Relaxed crystal structures

K2Co3(P2O7)2·2H2O (P21/c), relaxed in r2SCAN+U:
{"group": "P2_1/c", "cell": {"a": 9.123, "b": 8.109, "c": 9.224, "beta": 99.28}, "sites": [["K", "4e", 0.4244, 0.2249, 0.0231], ["Co", "2a", 0, 0, 0], ["Co", "4e", 0.1349, 0.6394, 0.9979], ["H", "4e", 0.2163, 0.033, 0.733], ["H", "4e", 0.3758, 0.5085, 0.2036], ["P", "4e", 0.1022, 0.1977, 0.2902], ["P", "4e", 0.3042, 0.5693, 0.7345], ["O", "4e", 0.0105, 0.2041, 0.137], ["O", "4e", 0.0402, 0.0754, 0.3895], ["O", "4e", 0.1367, 0.1355, 0.8618], ["O", "4e", 0.1832, 0.6266, 0.6099], ["O", "4e", 0.2625, 0.1243, 0.2662], ["O", "4e", 0.2721, 0.5011, 0.1547], ["O", "4e", 0.3033, 0.6609, 0.8773], ["O", "4e", 0.456, 0.5569, 0.6909]]}

KCoO2 (I-42d), relaxed in r2SCAN+U:
{"group": "I-42d", "cell": {"a": 5.785, "c": 7.062}, "sites": [["Co", "4a", 0, 0, 0], ["K", "4b", 0, 0, 0.5], ["O", "8d", 0.1283, 0.25, 0.125]]}

K2CoO3 (Cmcm), relaxed in r2SCAN+U:
{"group": "Cmcm", "cell": {"a": 11.701, "b": 6.453, "c": 5.709}, "sites": [["K", "8g", 0.1505, 0.2781, 0.25], ["Co", "4c", 0, 0.8251, 0.25], ["O", "4a", 0, 0, 0], ["O", "8g", 0.1276, 0.685, 0.25]]}

K7Co7O16 (P-4), relaxed in r2SCAN+U:
{"group": "P-4", "cell": {"a": 7.684, "c": 8.497}, "sites": [["Co", "1c", 0.5, 0.5, 0], ["Co", "2g", 0, 0.5, 0.4744], ["Co", "4h", 0.2671, 0.2237, 0.2709], ["K", "1b", 0, 0, 0.5], ["K", "2g", 0, 0.5, 0.0278], ["K", "4h", 0.3013, 0.2975, 0.7166], ["O", "4h", 0.2444, 0.0194, 0.194], ["O", "4h", 0.36, 0.3733, 0.1296], ["O", "4h", 0.4183, 0.1963, 0.4353], ["O", "4h", 0.0657, 0.3161, 0.3418]]}

K9Co7O16 (P2), relaxed in r2SCAN+U:
{"group": "P2", "cell": {"a": 7.862, "b": 7.944, "c": 8.226, "beta": 89.17}, "sites": [["Co", "1d", 0.5, 0, 0.5], ["Co", "1c", 0.5, 0.4766, 0], ["Co", "1b", 0, 0.5318, 0.5], ["Co", "2e", 0.2482, 0.2671, 0.2723], ["Co", "2e", 0.7325, 0.7416, 0.235], ["K", "1a", 0, 1.0292, 0], ["K", "1a", 0, 0.533, 0], ["K", "1d", 0.5, 0.5356, 0.5], ["K", "1c", 0.5, 0.0484, 0], ["K", "1b", 0, 0.9377, 0.5], ["K", "2e", 0.275, 0.7415, 0.2537], ["K", "2e", 0.7521, 0.2832, 0.2798], ["O", "2e", 0.0643, 0.1471, 0.271], ["O", "2e", 0.4308, 0.1442, 0.3365], ["O", "2e", 0.202, 0.4317, 0.4198], ["O", "2e", 0.302, 0.343, 0.069], ["O", "2e", 0.7554, 0.8318, 0.0437], ["O", "2e", 0.6627, 0.8532, 0.4231], ["O", "2e", 0.5694, 0.5624, 0.1897], ["O", "2e", 0.9321, 0.6328, 0.3126]]}

KCo3O4 (P3121), relaxed in r2SCAN+U:
{"group": "P3_121", "cell": {"a": 5.306, "c": 12.891}, "sites": [["Co", "3a", 0.707, 0, "1/3"], ["K", "3b", 0.6113, 0, "5/6"], ["Co", "6c", 0.5815, 0.9539, 0.081], ["O", "6c", 0.4756, 0.5463, 0.112], ["O", "6c", 0.9207, 0.2476, 1.0042]]}

K9Co7O16 (C2), relaxed in r2SCAN+U:
{"group": "I2", "cell": {"a": 7.915, "b": 15.419, "c": 8.329, "beta": 88.98}, "sites": [["Co", "2a", 0, 0.5, 0], ["Co", "2b", 0, 0.2612, 0.5], ["Co", "2b", 0, 0.7516, 0.5], ["Co", "4c", 0.2609, 0.1367, 0.2768], ["Co", "4c", 0.7376, 0.8767, 0.2513], ["K", "2a", 0, 0.0344, 0], ["K", "2a", 0, 0.2638, 0], ["K", "2a", 0, 0.7891, 0], ["K", "2b", 0, 0.5269, 0.5], ["K", "2b", 0, 0.9697, 0.5], ["K", "4c", 0.259, 0.8807, 0.2408], ["K", "4c", 0.7521, 0.1448, 0.275], ["O", "4c", 0.0814, 0.0723, 0.2735], ["O", "4c", 0.4443, 0.072, 0.3307], ["O", "4c", 0.2154, 0.2158, 0.4308], ["O", "4c", 0.312, 0.181, 0.0769], ["O", "4c", 0.7718, 0.9289, 0.0683], ["O", "4c", 0.6732, 0.9256, 0.4462], ["O", "4c", 0.5591, 0.7974, 0.1974], ["O", "4c", 0.9258, 0.8067, 0.3222]]}

K5Co7O12 (P1), relaxed in r2SCAN+U:
{"group": "P1", "cell": {"a": 5.532, "b": 5.299, "c": 13.802, "alpha": 89.58, "beta": 87.88, "gamma": 60.26}, "sites": [["Co", "1a", 0, 0, 0], ["Co", "1a", 0.6783, 0.6372, 0.9123], ["Co", "1a", 0.375, 0.3525, 0.9011], ["Co", "1a", 0.9701, 0.9903, 0.2602], ["Co", "1a", 0.2903, 0.3305, 0.347], ["Co", "1a", 0.2959, 0.2906, 0.5996], ["Co", "1a", 0.6266, 0.6053, 0.6802], ["K", "1a", 0.9801, 0.9312, 0.7623], ["K", "1a", 0.6542, 0.6496, 0.1571], ["K", "1a", 0.3157, 0.3228, 0.1168], ["K", "1a", 0.951, 0.9788, 0.5149], ["K", "1a", 0.6304, 0.6382, 0.423], ["O", "1a", 0.0478, 0.3069, 0.9465], ["O", "1a", 0.3538, 0.6675, 0.9911], ["O", "1a", 0.7086, 0.9853, 0.9343], ["O", "1a", 0.8879, 0.0063, 0.1278], ["O", "1a", 0.2845, 0.6481, 0.2837], ["O", "1a", 0.1842, 0.3052, 0.4704], ["O", "1a", 0.6721, 0.0707, 0.3399], ["O", "1a", 0.0381, 0.2982, 0.2721], ["O", "1a", 0.5964, 0.9474, 0.6413], ["O", "1a", -0.0035, 0.3324, 0.6683], ["O", "1a", 0.412, 0.5553, 0.5904], ["O", "1a", 0.5242, 0.5279, 0.8039]]}

K11Co13O24 (P1), relaxed in r2SCAN+U:
{"group": "P1", "cell": {"a": 5.619, "b": 5.458, "c": 26.944, "alpha": 93.19, "beta": 91.02, "gamma": 58.52}, "sites": [["Co", "1a", 0, 0, 0], ["Co", "1a", 0.7032, 0.6356, 0.9606], ["Co", "1a", 0.3561, 0.3379, 0.9394], ["Co", "1a", 0.0086, 1.0179, 0.1319], ["Co", "1a", 0.3488, 0.3512, 0.1769], ["Co", "1a", 0.3737, 0.3333, 0.3041], ["Co", "1a", 0.7147, 0.6663, 0.346], ["Co", "1a", 0.7439, 0.6444, 0.4725], ["Co", "1a", 0.0844, -0.0339, 0.5144], ["Co", "1a", 0.0957, -0.0529, 0.6407], ["Co", "1a", 0.4349, 0.2809, 0.6873], ["Co", "1a", 0.4888, 0.2545, 0.8133], ["Co", "1a", 0.8341, 0.5592, 0.8465], ["K", "1a", 0.3394, 0.3673, 0.0557], ["K", "1a", 0.6716, 0.6938, 0.0897], ["K", "1a", 0.6927, 0.6742, 0.2188], ["K", "1a", 0.0402, 0.9949, 0.2573], ["K", "1a", 0.0564, 0.9874, 0.3849], ["K", "1a", 0.3962, 0.3281, 0.4335], ["K", "1a", 0.4194, 0.2982, 0.5613], ["K", "1a", 0.7639, 0.6113, 0.5971], ["K", "1a", 0.7907, 0.5976, 0.7199], ["K", "1a", 0.1472, 0.9088, 0.7635], ["K", "1a", 0.1175, 0.9347, 0.8895], ["O", "1a", 0.0386, 0.3276, 0.9797], ["O", "1a", 0.3636, 0.657, 0.9804], ["O", "1a", 0.6845, 0.9871, 0.9649], ["O", "1a", 0.922, 0.9799, 0.0678], ["O", "1a", 0.3227, 0.6706, 0.1508], ["O", "1a", 0.731, 0.0952, 0.1766], ["O", "1a", 0.103, 0.2979, 0.1378], ["O", "1a", 0.2483, 0.3258, 0.2405], ["O", "1a", 0.6828, 0.9829, 0.3175], ["O", "1a", 0.0977, 0.4292, 0.3503], ["O", "1a", 0.4762, 0.6054, 0.3071], ["O", "1a", 0.5992, 0.6649, 0.41], ["O", "1a", 0.0386, 0.3115, 0.4967], ["O", "1a", 0.4624, 0.7113, 0.5158], ["O", "1a", 0.867, 0.899, 0.4707], ["O", "1a", 0.9781, 0.9286, 0.5772], ["O", "1a", 0.3989, 0.5962, 0.6571], ["O", "1a", 0.815, 0.0356, 0.6857], ["O", "1a", 0.1962, 0.2173, 0.6478], ["O", "1a", 0.3195, 0.2854, 0.7517], ["O", "1a", 0.7834, 0.8854, 0.8232], ["O", "1a", 0.2293, 0.3583, 0.8665], ["O", "1a", 0.67, 0.4406, 0.7983], ["O", "1a", 0.6743, 0.4968, 0.898]]}

K9Co7O16 (P2), relaxed in HSE06:
{"group": "P2", "cell": {"a": 7.864, "b": 8.132, "c": 8.165, "beta": 90.89}, "sites": [["K", "1a", 0, 0, 0], ["K", "1a", 0, 0.4985, 0], ["K", "1b", 0, 0.0761, 0.5], ["K", "1c", 0.5, 0.9744, 0], ["K", "1d", 0.5, 0.483, 0.5], ["K", "2e", 0.2547, 0.7385, 0.2802], ["K", "2e", 0.2761, 0.2865, 0.7491], ["Co", "1b", 0, 0.488, 0.5], ["Co", "1c", 0.5, 0.5458, 0], ["Co", "1d", 0.5, 0.0247, 0.5], ["Co", "2e", 0.2454, 0.7547, 0.7258], ["Co", "2e", 0.2666, 0.2802, 0.235], ["O", "2e", 0.0596, 0.8645, 0.7337], ["O", "2e", 0.0668, 0.3862, 0.3141], ["O", "2e", 0.2009, 0.5926, 0.5791], ["O", "2e", 0.2465, 0.1887, 0.0452], ["O", "2e", 0.3069, 0.6799, 0.9271], ["O", "2e", 0.3385, 0.168, 0.4218], ["O", "2e", 0.4255, 0.4593, 0.187], ["O", "2e", 0.4205, 0.8819, 0.6583]]}

KCoO2 (P4/nmm), relaxed in HSE06:
{"group": "P4/nmm", "origin": 2, "cell": {"a": 3.789, "c": 8.012}, "sites": [["K", "2c", 0.25, 0.25, 0.3453], ["Co", "2c", 0.25, 0.25, 0.9091], ["O", "2a", 0.75, 0.25, 0], ["O", "2c", 0.25, 0.25, 0.6941]]}

K2CoO3 (Cmce), relaxed in HSE06:
{"group": "Cmce", "cell": {"a": 5.756, "b": 11.385, "c": 12.657}, "sites": [["K", "8f", 0, 0.0574, 0.1412], ["K", "8f", 0, 0.1359, 0.5757], ["Co", "8f", 0, 0.2446, 0.3327], ["O", "8e", 0.25, 0.2786, 0.25], ["O", "8f", 0, 0.0954, 0.3628], ["O", "8f", 0, 0.1643, 0.9424]]}
